Relaxed structures from a DFT study of these cases:
- PCl3 adsorbed on amorphous Al2O3 with 7.2 OH per nm²
- the reaction PCl3 → PCl2(HO)* + Cl* (in which its P-Cl bond parts, with what it took from the surface in brackets) on amorphous Al2O3 with 7.2 OH per nm²
- the reaction O-H* + PCl3 → O-PCl2* + HCl on amorphous Al2O3 with 7.2 OH per nm²
- the reaction PCl3 → PCl2* + Cl* on amorphous Al2O3 with 7.2 OH per nm²

They can include metastable forms and reference structures, such as a clean host or a free molecule. Learned potentials proposed many of the starting structures, and made any amorphous part.

A slab (Al36Cl3H14O61P), relaxed in r2SCAN+rVV10 with the first 52 atoms held:
115
Lattice="10.3634 0 0 -0.0736 10.699 0 0 0 30" pbc="T T F"
H 0.559 4.656 6
H 9.607 0.713 6.198
H 5.632 10.403 6.731
O 0.467 5.129 6.828
O 9.748 10.666 6.761
H 9.216 6.821 7.071
O 5.081 10.394 7.52
H 5.85 3.325 7.611
H 1.074 0.032 7.696
O 8.667 6.339 7.703
O 9.895 2.857 7.856
O 7.309 9.059 7.923
O 7.394 1.112 8.008
O 5.21 2.731 8.013
O 2.407 3.369 8.13
Al 9.449 4.684 8.081
Al 1.776 5.05 8.104
O 2.843 6.349 8.106
Al 8.641 10.293 8.097
O 1.708 0.529 8.281
Al 1.059 2.227 8.485
Al 5.694 1.061 8.626
O 7.882 4.029 8.639
O 9.609 8.793 8.656
Al 8.473 2.212 8.85
Al 5.698 9.097 8.78
Al 8.071 7.672 8.858
O 3.776 9.044 9.201
Al 3.864 3.176 9.336
O 0.419 4.942 9.326
O 9.387 0.712 9.424
Al 3.141 7.388 9.432
O 4.031 1.361 9.509
O 6.329 7.542 9.528
Al 2.936 10.63 9.5
O 5.972 10.427 9.972
Al 6.879 4.149 10.114
O 0.801 2.328 10.245
O 5.134 4.168 10.174
Al 10.305 8.272 10.16
O 1.593 7.613 10.329
O 9.011 7.104 10.36
O 7.605 2.534 10.503
O 2.728 4.054 10.619
Al 0.226 0.58 10.739
O 4.096 6.629 10.674
Al 0.954 4.024 10.782
O 1.936 10.629 10.955
O 7.274 5.504 11.122
Al 5.875 6.843 11.183
O 9.971 9.604 11.252
Al 4.009 4.947 11.604
Al 5.887 10.116 11.637
Al 8.896 5.934 11.705
O 10.061 4.55 11.956
Al 8.011 1.806 12.086
Al 1.987 7.277 12.082
O 9.73 1.307 12.208
O 6.365 8.444 12.186
O 4.386 10.544 12.478
O 6.889 0.539 12.578
O 2.469 5.65 12.568
O 5.237 5.967 12.617
O 0.268 7.422 12.665
Al 2.553 10.387 12.7
O 4.486 3.599 12.799
Al 10.095 9.129 12.901
O 2.742 8.528 13.067
O 7.623 3.095 13.203
O 2.287 1.445 13.303
O 8.614 5.918 13.515
O 0.887 10.228 13.529
Al 0.379 1.208 13.717
Al 3.503 2.548 13.793
Al 6.008 3.345 13.789
Al 9.688 4.352 13.824
Al 7.062 8.504 13.862
O 8.808 8.61 13.948
Al 5.335 0.222 14.032
Al 2.249 5.423 14.306
Al 5.129 6.153 14.32
O 0.162 2.869 14.366
O 5.066 1.91 14.467
Al 9.946 7.041 14.464
O 0.543 5.504 14.552
H 1.626 3.354 14.832
O 2.571 3.725 14.787
O 6.489 7.147 14.799
O 6.587 9.971 14.784
O 6.03 4.72 14.919
O 3.497 6.57 14.869
O 3.809 10.037 14.867
O 9.42 0.802 14.968
Al 2.827 8.369 14.964
Al 7.634 5.641 15.104
O 0.973 8.02 15.167
O 8.628 4.163 15.379
Al 9.143 2.488 15.662
Al 7.998 10.623 15.685
H 3.699 10.424 15.765
O 8.844 6.757 15.944
H 0.938 8.171 16.126
O 7.584 1.587 16.272
H 8.556 7.604 16.349
H 6.798 1.875 16.743
O 2.796 8.482 16.72
O 8.379 9.389 16.838
O 10.145 2.466 17.179
P 1.634 1.705 17.297
H 3.363 9.013 17.278
Cl 3.898 0.939 17.5
H 8.994 9.593 17.545
H 10.033 3.178 17.818
Cl 2.12 3.359 18.432
Cl 0.977 0.349 18.702

A slab (Al36H14O61), relaxed in r2SCAN+rVV10 with the first 52 atoms held:
111
Lattice="10.3634 0 0 -0.0736 10.699 0 0 0 30" pbc="T T F"
H 0.559 4.656 6
H 9.607 0.713 6.198
H 5.632 10.403 6.731
O 0.467 5.129 6.828
O 9.748 10.666 6.761
H 9.216 6.821 7.071
O 5.081 10.394 7.52
H 5.85 3.325 7.611
H 1.074 0.032 7.696
O 8.667 6.339 7.703
O 9.895 2.857 7.856
O 7.309 9.059 7.923
O 7.394 1.112 8.008
O 5.21 2.731 8.013
O 2.407 3.369 8.13
Al 9.449 4.684 8.081
Al 1.776 5.05 8.104
O 2.843 6.349 8.106
Al 8.641 10.293 8.097
O 1.708 0.529 8.281
Al 1.059 2.227 8.485
Al 5.694 1.061 8.626
O 7.882 4.029 8.639
O 9.609 8.793 8.656
Al 8.473 2.212 8.85
Al 5.698 9.097 8.78
Al 8.071 7.672 8.858
O 3.776 9.044 9.201
Al 3.864 3.176 9.336
O 0.419 4.942 9.326
O 9.387 0.712 9.424
Al 3.141 7.388 9.432
O 4.031 1.361 9.509
O 6.329 7.542 9.528
Al 2.936 10.63 9.5
O 5.972 10.427 9.972
Al 6.879 4.149 10.114
O 0.801 2.328 10.245
O 5.134 4.168 10.174
Al 10.305 8.272 10.16
O 1.593 7.613 10.329
O 9.011 7.104 10.36
O 7.605 2.534 10.503
O 2.728 4.054 10.619
Al 0.226 0.58 10.739
O 4.096 6.629 10.674
Al 0.954 4.024 10.782
O 1.936 10.629 10.955
O 7.274 5.504 11.122
Al 5.875 6.843 11.183
O 9.971 9.604 11.252
Al 4.009 4.947 11.604
Al 5.886 10.122 11.642
Al 8.892 5.934 11.701
O 10.055 4.546 11.954
Al 8.013 1.817 12.089
Al 1.987 7.267 12.083
O 9.743 1.331 12.209
O 6.371 8.449 12.192
O 4.387 10.534 12.5
O 6.888 0.552 12.577
O 2.476 5.65 12.569
O 5.234 5.972 12.621
O 0.264 7.42 12.661
Al 2.551 10.397 12.689
O 4.511 3.57 12.77
Al 10.094 9.122 12.898
O 2.731 8.534 13.064
O 7.628 3.123 13.179
O 2.306 1.428 13.321
O 8.611 5.926 13.511
O 0.876 10.226 13.533
Al 0.396 1.207 13.709
Al 3.491 2.588 13.831
Al 6.009 3.334 13.783
Al 9.674 4.36 13.81
Al 7.061 8.506 13.872
Al 5.344 0.234 14.044
O 8.813 8.618 13.962
O 0.302 2.914 14.344
Al 2.266 5.354 14.312
Al 5.127 6.142 14.325
O 5.068 1.911 14.495
O 0.547 5.512 14.534
Al 9.955 7.037 14.46
H 1.248 3.25 14.661
O 2.62 3.737 14.799
O 6.488 7.145 14.806
O 6.619 9.99 14.788
O 9.393 0.923 14.917
O 6.044 4.715 14.918
O 3.489 6.568 14.879
Al 2.842 8.336 14.934
O 3.883 9.988 14.905
Al 7.64 5.625 15.093
O 0.977 8.044 15.172
O 8.654 4.134 15.342
Al 8.045 10.65 15.655
Al 9.168 2.509 15.862
O 8.852 6.736 15.942
H 3.889 10.062 15.877
H 0.818 8.391 16.059
H 8.569 7.581 16.348
O 7.608 1.555 16.368
O 3.001 8.62 16.69
O 8.501 9.414 16.787
H 7.05 1.749 17.121
O 10.115 2.459 17.291
H 3.019 7.878 17.293
H 0.286 3.203 17.559
H 8.973 9.665 17.582

A slab (Al36Cl3H14O61P), relaxed in r2SCAN+rVV10 with the first 52 atoms held:
115
Lattice="10.3634 0 0 -0.0736 10.699 0 0 0 30" pbc="T T F"
H 0.559 4.656 6
H 9.607 0.713 6.198
H 5.632 10.403 6.731
O 0.467 5.129 6.828
O 9.748 10.666 6.761
H 9.216 6.821 7.071
O 5.081 10.394 7.52
H 5.85 3.325 7.611
H 1.074 0.032 7.696
O 8.667 6.339 7.703
O 9.895 2.857 7.856
O 7.309 9.059 7.923
O 7.394 1.112 8.008
O 5.21 2.731 8.013
O 2.407 3.369 8.13
Al 9.449 4.684 8.081
Al 1.776 5.05 8.104
O 2.843 6.349 8.106
Al 8.641 10.293 8.097
O 1.708 0.529 8.281
Al 1.059 2.227 8.485
Al 5.694 1.061 8.626
O 7.882 4.029 8.639
O 9.609 8.793 8.656
Al 8.473 2.212 8.85
Al 5.698 9.097 8.78
Al 8.071 7.672 8.858
O 3.776 9.044 9.201
Al 3.864 3.176 9.336
O 0.419 4.942 9.326
O 9.387 0.712 9.424
Al 3.141 7.388 9.432
O 4.031 1.361 9.509
O 6.329 7.542 9.528
Al 2.936 10.63 9.5
O 5.972 10.427 9.972
Al 6.879 4.149 10.114
O 0.801 2.328 10.245
O 5.134 4.168 10.174
Al 10.305 8.272 10.16
O 1.593 7.613 10.329
O 9.011 7.104 10.36
O 7.605 2.534 10.503
O 2.728 4.054 10.619
Al 0.226 0.58 10.739
O 4.096 6.629 10.674
Al 0.954 4.024 10.781
O 1.936 10.629 10.955
O 7.274 5.504 11.122
Al 5.875 6.843 11.183
O 9.971 9.604 11.252
Al 4.009 4.947 11.604
Al 5.902 10.087 11.642
Al 8.888 5.926 11.697
O 10.035 4.529 11.925
Al 1.991 7.232 12.048
Al 8.067 1.862 12.081
O 9.762 1.312 12.22
O 6.41 8.449 12.218
O 6.9 0.598 12.544
O 2.486 5.642 12.594
O 5.234 5.994 12.633
O 4.448 10.52 12.625
O 4.554 3.556 12.738
O 0.312 7.457 12.667
Al 2.575 10.427 12.679
O 2.764 8.55 12.942
Al 10.116 9.137 12.9
O 7.701 3.156 13.196
O 2.348 1.429 13.333
O 8.633 5.988 13.464
O 0.912 10.228 13.541
Al 0.421 1.217 13.731
Al 3.537 2.6 13.837
Al 6.056 3.423 13.767
Al 9.534 4.389 13.82
Al 5.641 0.401 13.922
Al 7.096 8.455 13.93
O 8.851 8.644 13.993
O 0.256 2.94 14.305
Al 2.251 5.336 14.364
Al 5.177 6.167 14.35
Al 9.908 7.005 14.395
O 5.145 1.953 14.495
O 0.522 5.505 14.513
H 1.171 3.272 14.636
Al 2.787 8.252 14.707
O 2.649 3.726 14.785
O 6.675 10.017 14.786
O 6.008 4.718 14.931
O 3.494 6.611 14.852
O 6.495 7.166 14.92
O 9.443 0.918 14.953
O 1.041 8.026 15.206
O 3.685 9.66 15.217
O 8.636 4.146 15.419
Al 7.498 5.56 15.709
Al 8.112 10.638 15.704
Al 9.207 2.523 15.905
O 8.965 6.766 15.978
H 0.759 8.566 15.957
H 3.764 9.849 16.156
O 7.658 1.536 16.405
H 8.698 7.621 16.394
O 8.621 9.373 16.777
H 6.999 1.808 17.047
H 9.993 6.07 17.111
O 10.303 2.46 17.213
P 1.775 5.721 17.397
H 8.728 9.535 17.715
Cl 6.849 5.495 17.768
O 0.252 5.76 17.832
H 0.011 3.168 17.854
Cl 2.477 7.661 18.007
Cl 2.515 4.611 18.937
